Relaxed crystal structures

KMoO2(PO4) (Fddd), relaxed in r2SCAN+rVV10:
{"group": "Fddd", "origin": 2, "cell": {"a": 11.057, "b": 12.189, "c": 15.47}, "sites": [["K", "16e", 0.3399, 0.125, 0.125], ["Mo", "16f", 0.125, 0.4014, 0.125], ["P", "16g", 0.125, 0.125, 0.4911], ["O", "32h", 0.034, 0.0668, 0.4291], ["O", "32h", 0.0608, 0.0383, 0.7059], ["O", "32h", 0.079, 0.3126, 0.2031]]}

KVMoO6 (Cm), relaxed in r2SCAN+rVV10:
{"group": "Cm", "cell": {"a": 9.267, "b": 3.683, "c": 7.179, "beta": 87.85}, "sites": [["K", "2a", 0, 0.5, 0], ["V", "2a", 0.8478, 0, 0.6535], ["Mo", "2a", 0.1485, 0, 0.3994], ["O", "2a", 0.0248, 0, 0.6896], ["O", "2a", 0.7776, 0, 0.8618], ["O", "2a", 0.6732, 0, 0.4705], ["O", "2a", 0.9702, 0, 0.333], ["O", "2a", 0.2363, 0, 0.1866], ["O", "2a", 0.3211, 0, 0.5826]]}

KUVO6 (P21/c), relaxed in r2SCAN+rVV10:
{"group": "P2_1/a", "cell": {"a": 10.415, "b": 8.34, "c": 6.54, "beta": 103.71}, "sites": [["K", "4e", 0.3471, 0.2816, 0.5402], ["U", "4e", 0.1798, 0.4766, -0.0174], ["V", "4e", 0.4466, 0.6464, 0.8772], ["O", "4e", 0.3944, 0.4369, -0.0479], ["O", "4e", 0.2824, 0.7081, 0.8974], ["O", "4e", 0.5061, 0.844, 0.9588], ["O", "4e", 0.4465, 0.6293, 0.6331], ["O", "4e", 0.1286, 0.4246, 0.7075], ["O", "4e", 0.2327, 0.5281, 0.2578]]}

KMnO4 (Pnma), relaxed in r2SCAN+rVV10:
{"group": "Pnma", "cell": {"a": 8.953, "b": 5.53, "c": 7.257}, "sites": [["K", "4c", 0.1814, 0.25, 0.1591], ["Mn", "4c", 0.0645, 0.25, 0.6942], ["O", "4c", 0.9042, 0.25, 0.5994], ["O", "4c", 0.1929, 0.25, 0.5422], ["O", "8d", 0.0815, 0.0148, 0.8204]]}

K3Ni2SbO6 (C2/m), relaxed in r2SCAN+rVV10:
{"group": "C2/m", "cell": {"a": 5.406, "b": 9.37, "c": 6.218, "beta": 106.63}, "sites": [["Sb", "2a", 0, 0, 0], ["Ni", "4g", 0, 0.3337, 0], ["K", "2d", 0, 0.5, 0.5], ["K", "4h", 0, 0.1762, 0.5], ["O", "4i", 0.7425, 0, 0.1804], ["O", "8j", 0.2183, 0.159, 0.1764]]}

KSbTeO6 (P312), relaxed in r2SCAN+rVV10:
{"group": "P312", "cell": {"a": 5.236, "c": 5.872}, "sites": [["K", "1a", 0, 0, 0], ["Sb", "1d", "1/3", "2/3", 0.5], ["Te", "1f", "2/3", "1/3", 0.5], ["O", "6l", 0.3862, 0.0083, 0.313]]}

K3Mn5Al3SbO18 (P1), relaxed in r2SCAN+rVV10:
{"group": "P1", "cell": {"a": 8.624, "b": 8.578, "c": 6.634, "alpha": 77.34, "beta": 103.52, "gamma": 119.68}, "sites": [["K", "1a", 0.389, 0.944, 0.5], ["K", "1a", 0.0455, 0.2873, 0.5029], ["K", "1a", 0.7136, 0.5986, 0.4992], ["Sb", "1a", -0.0104, -0.0044, 0.0086], ["Al", "1a", 0.3254, -0.0016, -0.0112], ["Al", "1a", -0.0121, 0.3317, -0.0004], ["Al", "1a", 0.6506, 0.6597, -0.0129], ["Mn", "1a", 0.33, 0.3357, 0.0005], ["Mn", "1a", 0.649, -0.0027, -0.0009], ["Mn", "1a", -0.0076, 0.6567, 0.002], ["Mn", "1a", 0.3249, 0.6609, 0.0025], ["Mn", "1a", 0.6559, 0.3333, -0.0059], ["O", "1a", 0.104, 0.199, 0.1694], ["O", "1a", 0.4552, 0.202, 0.1436], ["O", "1a", 0.782, 0.2015, 0.1461], ["O", "1a", 0.1206, 0.5354, 0.1535], ["O", "1a", 0.461, 0.5453, 0.1494], ["O", "1a", 0.7883, 0.5351, 0.1478], ["O", "1a", 0.1269, 0.8644, 0.1588], ["O", "1a", 0.4533, 0.8727, 0.1468], ["O", "1a", 0.7745, 0.8597, 0.1525], ["O", "1a", 0.1903, 0.1191, 0.8422], ["O", "1a", 0.5262, 0.1236, 0.8421], ["O", "1a", 0.8541, 0.1264, 0.842], ["O", "1a", 0.192, 0.4554, 0.8548], ["O", "1a", 0.5435, 0.4656, 0.8352], ["O", "1a", 0.8641, 0.4592, 0.849], ["O", "1a", 0.1923, 0.7871, 0.8505], ["O", "1a", 0.5224, 0.7917, 0.846], ["O", "1a", 0.8582, 0.785, 0.846]]}

K3Mn5Al2O14 (Cm), relaxed in r2SCAN+rVV10:
{"group": "Cm", "cell": {"a": 4.967, "b": 19.786, "c": 6.511, "beta": 103.84}, "sites": [["K", "2a", 0.78, 0, 0.5], ["K", "4b", 0.1546, 0.1577, 0.503], ["Mn", "2a", -0.0445, 0, 0.0047], ["Mn", "4b", 0.451, 0.0707, -0.0025], ["Al", "4b", -0.0521, 0.1427, -0.0064], ["Mn", "4b", 0.4526, 0.2141, 0.0036], ["O", "2a", 0.3718, 0, 0.1651], ["O", "2a", 0.531, 0, 0.8302], ["O", "4b", 0.8317, 0.0735, 0.1535], ["O", "4b", 0.0701, 0.0731, 0.8432], ["O", "4b", 0.3326, 0.1428, 0.1526], ["O", "4b", 0.5679, 0.1436, 0.8446], ["O", "4b", 0.8328, 0.2144, 0.1542], ["O", "4b", 0.0719, 0.2151, 0.8485]]}

K3Mn5Al2Ti2O18 (P1), relaxed in r2SCAN+rVV10:
{"group": "P1", "cell": {"a": 8.566, "b": 8.611, "c": 6.588, "alpha": 77.29, "beta": 102.69, "gamma": 119.86}, "sites": [["K", "1a", 0.056, 0.944, 0.5], ["K", "1a", 0.3797, 0.6094, 0.5013], ["K", "1a", 0.71, 0.2743, 0.5043], ["Mn", "1a", -0.01, 0.001, -0.0112], ["Al", "1a", 0.3237, 0.6713, 0.9885], ["Al", "1a", 0.654, 0.3305, 0.9926], ["Ti", "1a", -0.0029, 0.3332, 0.0257], ["Ti", "1a", 0.6592, 0.6644, 0.9994], ["Mn", "1a", 0.3245, 0.0003, -0.0003], ["Mn", "1a", 0.6555, -0.0015, 0.0001], ["Mn", "1a", -0.0125, 0.6636, -0.0081], ["Mn", "1a", 0.3264, 0.3354, 0.0052], ["O", "1a", 0.1342, 0.217, 0.1712], ["O", "1a", 0.4527, 0.2042, 0.1506], ["O", "1a", 0.7779, 0.1997, 0.1569], ["O", "1a", 0.1251, 0.5495, 0.1536], ["O", "1a", 0.4492, 0.5386, 0.1524], ["O", "1a", 0.7878, 0.5332, 0.1521], ["O", "1a", 0.1175, 0.8708, 0.1453], ["O", "1a", 0.4503, 0.8707, 0.1474], ["O", "1a", 0.7864, 0.8749, 0.1532], ["O", "1a", 0.2017, 0.1324, 0.8458], ["O", "1a", 0.5291, 0.1261, 0.8475], ["O", "1a", 0.8593, 0.1281, 0.8474], ["O", "1a", 0.2006, 0.4626, 0.8492], ["O", "1a", 0.5226, 0.4543, 0.8457], ["O", "1a", 0.8604, 0.4594, 0.848], ["O", "1a", 0.194, 0.7963, 0.8437], ["O", "1a", 0.5282, 0.7989, 0.8428], ["O", "1a", 0.8557, 0.7775, 0.8297]]}

K3Mn5Al2TiO16 (P1), relaxed in r2SCAN+rVV10:
{"group": "P1", "cell": {"a": 4.941, "b": 11.443, "c": 6.544, "alpha": 90.97, "beta": 104.23, "gamma": 90.54}, "sites": [["K", "1a", 0.167, 0.005, 0.5], ["K", "1a", 0.691, 0.3601, 0.5129], ["K", "1a", 0.3154, 0.6469, 0.4938], ["Mn", "1a", -0.0011, -0.0001, 0.9878], ["Mn", "1a", 0.4977, 0.1296, 0.0079], ["Ti", "1a", -0.0006, 0.2555, 0.0304], ["Al", "1a", 0.4938, 0.383, 0.9957], ["Mn", "1a", 0.0033, 0.505, 0.0007], ["Al", "1a", 0.5095, 0.6256, 0.0053], ["Mn", "1a", 0.0064, 0.7505, 0.9879], ["Mn", "1a", 0.5047, 0.8744, 0.9937], ["O", "1a", 0.3866, 0.0015, 0.1512], ["O", "1a", 0.87, 0.1355, 0.1758], ["O", "1a", 0.3916, 0.2558, 0.1628], ["O", "1a", 0.8787, 0.3877, 0.1628], ["O", "1a", 0.385, 0.5062, 0.1566], ["O", "1a", 0.8904, 0.6324, 0.1508], ["O", "1a", 0.3863, 0.7541, 0.1473], ["O", "1a", 0.8874, 0.8765, 0.145], ["O", "1a", 0.6076, 0.0036, 0.8447], ["O", "1a", 0.1212, 0.1276, 0.85], ["O", "1a", 0.6102, 0.2525, 0.8547], ["O", "1a", 0.1159, 0.3796, 0.8517], ["O", "1a", 0.6203, 0.5024, 0.8468], ["O", "1a", 0.1232, 0.6239, 0.845], ["O", "1a", 0.6233, 0.7499, 0.8441], ["O", "1a", 0.1349, 0.8631, 0.8272]]}

K3Mn5Al2Ge2O18 (P1), relaxed in r2SCAN+rVV10:
{"group": "P1", "cell": {"a": 8.559, "b": 8.496, "c": 6.595, "alpha": 77.19, "beta": 102.66, "gamma": 119.85}, "sites": [["K", "1a", 0.056, 0.944, 0.5], ["K", "1a", 0.3966, 0.6152, 0.5026], ["K", "1a", 0.7232, 0.2785, 0.5032], ["Mn", "1a", 1.008, 0.0091, 0.9898], ["Al", "1a", 0.3355, 0.6728, 0.9923], ["Al", "1a", 0.6729, 0.3412, 0.9958], ["Ge", "1a", 1.0058, 0.3402, 0.0057], ["Ge", "1a", 0.6697, 0.6705, 0.013], ["Mn", "1a", 0.3425, 0.0096, 0.9955], ["Mn", "1a", 0.6685, 1.0018, 0.0098], ["Mn", "1a", 1.0062, 0.6735, 1.0033], ["Mn", "1a", 0.3407, 0.339, 0.997], ["O", "1a", 0.1352, 0.2125, 0.1527], ["O", "1a", 0.4683, 0.2114, 0.1499], ["O", "1a", 0.8008, 0.211, 0.1567], ["O", "1a", 0.1343, 0.5443, 0.1528], ["O", "1a", 0.4616, 0.5398, 0.1534], ["O", "1a", 0.8005, 0.5437, 0.1556], ["O", "1a", 0.136, 0.8779, 0.1508], ["O", "1a", 0.462, 0.8752, 0.1515], ["O", "1a", 0.7819, 0.8645, 0.1691], ["O", "1a", 0.2316, 0.1465, 0.8325], ["O", "1a", 0.5475, 0.1343, 0.8495], ["O", "1a", 0.8719, 0.1347, 0.8513], ["O", "1a", 0.2078, 0.4651, 0.8465], ["O", "1a", 0.5467, 0.4728, 0.8502], ["O", "1a", 0.8789, 0.4675, 0.8497], ["O", "1a", 0.2078, 0.8021, 0.8463], ["O", "1a", 0.5439, 0.8002, 0.8505], ["O", "1a", 0.8724, 0.7966, 0.8495]]}

K3Mn5Al2Ge2O18 (P1), relaxed in r2SCAN:
{"group": "P1", "cell": {"a": 8.581, "b": 8.516, "c": 6.666, "alpha": 77.27, "beta": 102.56, "gamma": 119.85}, "sites": [["K", "1a", 0.056, 0.944, 0.5], ["K", "1a", 0.3965, 0.6148, 0.5026], ["K", "1a", 0.7234, 0.2785, 0.5031], ["Mn", "1a", 0.0078, 0.0092, 0.9901], ["Al", "1a", 0.3356, 0.6728, 0.9926], ["Al", "1a", 0.673, 0.3414, 0.9962], ["Ge", "1a", 0.0056, 0.3403, 0.0052], ["Ge", "1a", 0.6695, 0.6706, 0.0126], ["Mn", "1a", 0.3426, 0.0099, 0.9955], ["Mn", "1a", 0.6684, 0.002, 0.0096], ["Mn", "1a", 0.0062, 0.6737, 0.0032], ["Mn", "1a", 0.3408, 0.3392, 0.997], ["O", "1a", 0.1347, 0.2127, 0.1505], ["O", "1a", 0.4683, 0.2119, 0.148], ["O", "1a", 0.8005, 0.2114, 0.1548], ["O", "1a", 0.134, 0.5445, 0.1507], ["O", "1a", 0.4613, 0.5402, 0.1516], ["O", "1a", 0.8, 0.5441, 0.1535], ["O", "1a", 0.1357, 0.8781, 0.1488], ["O", "1a", 0.4618, 0.8754, 0.1496], ["O", "1a", 0.7813, 0.8647, 0.1669], ["O", "1a", 0.232, 0.1464, 0.8348], ["O", "1a", 0.5478, 0.1345, 0.8514], ["O", "1a", 0.8718, 0.1349, 0.853], ["O", "1a", 0.2082, 0.4653, 0.8483], ["O", "1a", 0.5468, 0.4729, 0.8519], ["O", "1a", 0.879, 0.4674, 0.8515], ["O", "1a", 0.2079, 0.8021, 0.8482], ["O", "1a", 0.5439, 0.8, 0.8523], ["O", "1a", 0.8727, 0.7968, 0.8515]]}

K3Mn5Al2Ge2O18 (P21), relaxed in r2SCAN+rVV10:
{"group": "P2_1", "cell": {"a": 8.548, "b": 12.719, "c": 8.5, "beta": 119.69}, "sites": [["K", "2a", 0.1089, 0.2495, 0.2225], ["K", "2a", 0.7763, 0.2502, 0.5519], ["K", "2a", 0.4464, 0.25, 0.8897], ["Mn", "2a", -0.0043, 0.9997, 0.0003], ["Al", "2a", 0.6646, 0.999, 0.333], ["Al", "2a", 0.3274, 0.0008, 0.665], ["Ge", "2a", 0.3326, 0.0035, 1.0017], ["Ge", "2a", 0.6581, -0.0035, 0.6642], ["Mn", "2a", -0.004, 0.9993, 0.333], ["Mn", "2a", 0.9961, 0.0003, 0.665], ["Mn", "2a", 0.6612, -0.003, -0.0025], ["Mn", "2a", 0.332, 1.0025, 0.333], ["O", "2a", 0.2369, 0.0829, 0.1202], ["O", "2a", 0.2165, 0.0768, 0.4417], ["O", "2a", 0.2182, 0.0776, 0.7781], ["O", "2a", 0.5553, 0.0765, 0.1102], ["O", "2a", 0.5554, 0.0754, 0.4478], ["O", "2a", 0.5509, 0.0752, 0.7769], ["O", "2a", 0.8835, 0.0758, 0.1119], ["O", "2a", 0.8851, 0.0753, 0.4446], ["O", "2a", 0.8789, 0.0755, 0.7722], ["O", "2a", 0.1105, 0.9234, 0.2269], ["O", "2a", 0.1073, 0.9243, 0.5555], ["O", "2a", 0.1114, 0.9248, 0.8901], ["O", "2a", 0.4411, 0.9245, 0.2208], ["O", "2a", 0.4362, 0.9236, 0.5516], ["O", "2a", 0.4379, 0.9241, 0.8899], ["O", "2a", 0.7745, 0.9227, 0.2211], ["O", "2a", 0.7756, 0.9222, 0.5569], ["O", "2a", 0.7551, 0.9167, 0.8778]]}

K3Mn5Al2Ge2O18 (C2/m), relaxed in r2SCAN+rVV10:
{"group": "C2/m", "cell": {"a": 13.344, "b": 8.516, "c": 14.316, "beta": 122.38}, "sites": [["K", "2a", 0, 0, 0], ["K", "2b", 0, 0.5, 0], ["K", "8j", 0.1083, 0.2942, 0.2346], ["Al", "4i", 0.7999, 0.5, 0.1045], ["Mn", "8j", 0.7904, 0.1668, 0.1001], ["Mn", "4i", 0.9014, 0, 0.3137], ["Mn", "8j", 0.9035, 0.3346, 0.3111], ["Al", "4i", 0.1597, 0.5, 0.5103], ["Ge", "8j", 0.1661, 0.166, 0.5139], ["O", "4i", 0.8366, 0, 0.0418], ["O", "8j", 0.8485, 0.3293, 0.0468], ["O", "4i", 0.7314, 0, 0.1452], ["O", "8j", 0.7505, 0.3352, 0.1606], ["O", "4i", 0.9409, 0.5, 0.2433], ["O", "8j", 0.9321, 0.1652, 0.24], ["O", "4i", 0.0656, 0, 0.4462], ["O", "8j", 0.0574, 0.3301, 0.4344], ["O", "4i", 0.8605, 0.5, 0.3671], ["O", "8j", 0.8524, 0.1731, 0.3639], ["O", "4i", 0.2198, 0.5, 0.4114], ["O", "8j", 0.2278, 0.164, 0.4208]]}

K3Mn5Al2TiO16 (P-1), relaxed in r2SCAN+rVV10:
{"group": "P-1", "cell": {"a": 6.81, "b": 5.789, "c": 16.936, "alpha": 84.44, "beta": 84.47, "gamma": 77.78}, "sites": [["K", "2i", 0.5424, 0.6701, 0.3088], ["K", "2i", 0.549, 0.1672, 0.3074], ["K", "2i", 0.5215, 0.7264, 0.0613], ["Al", "2i", 1.0135, 0.8531, 0.0708], ["Mn", "2i", 1.0143, 0.3489, 0.0717], ["Mn", "2i", 1.037, 0.0632, 0.2141], ["Mn", "2i", 1.038, 0.565, 0.2146], ["Mn", "2i", 1.0441, 0.7822, 0.3634], ["Mn", "2i", 1.0393, 0.2784, 0.3633], ["Al", "2i", 0.3108, 0.9222, 0.5048], ["Ti", "2i", 0.3098, 0.4158, 0.5044], ["O", "2i", 0.1528, 0.0845, 0.0155], ["O", "2i", 0.1524, 0.5819, 0.0143], ["O", "2i", 0.8765, 0.1226, 0.1258], ["O", "2i", 0.8754, 0.6215, 0.1281], ["O", "2i", 0.1833, 0.7688, 0.1567], ["O", "2i", 0.1774, 0.2941, 0.1604], ["O", "2i", 0.8932, 0.8337, 0.2704], ["O", "2i", 0.8862, 0.3558, 0.2741], ["O", "2i", 0.1889, 0.0062, 0.3089], ["O", "2i", 0.1915, 0.505, 0.3075], ["O", "2i", 0.2099, 0.7193, 0.4459], ["O", "2i", 0.2068, 0.2059, 0.4458], ["O", "2i", 0.8907, 0.0524, 0.4083], ["O", "2i", 0.8994, 0.5532, 0.4091], ["O", "2i", 0.5617, 0.8784, 0.442], ["O", "2i", 0.5673, 0.3723, 0.4406]]}
